Relaxed surfaces of KSbSe2 (Cc)

Miller indices refer to the conventional cell with roughly a = 14.3 Å, b = 6.5 Å, c = 6.2 Å, beta = 114.4°. A slab's termination, or an adsorbate's site, needn't be the most stable one. Unless it was free, the lattice is the bulk crystal's, which may come from another functional.

A (100) slab (6 K, 6 Sb and 12 Se atoms), relaxed in r2SCAN+rVV10 with the first 8 atoms held:
24
Lattice="6.3622 0 0 0 6.487 0 0 0 31.7873" pbc="T T F"
K 3.408 1.587 14.241
K 0.227 4.9 14.241
Se 0.233 1.67 14.669
Se 3.414 4.817 14.669
Sb 0.363 1.849 17.14
Sb 3.544 4.638 17.14
Se 2.999 2.08 17.547
Se 6.18 4.407 17.547
K 3.122 1.651 7.868
K 6.303 4.836 7.868
Se 6.314 1.58 8.126
Se 3.133 4.907 8.126
Sb 0.071 1.419 10.639
Sb 3.252 5.068 10.639
Se 2.682 1.163 11.029
Se 5.863 5.324 11.029
K 3.281 1.704 20.84
K 0.1 4.784 20.84
Se 0.111 1.517 21.007
Se 3.293 4.97 21.007
Sb 0.204 1.388 23.513
Sb 3.386 5.099 23.513
Se 2.776 1.118 24.053
Se 5.958 5.369 24.053
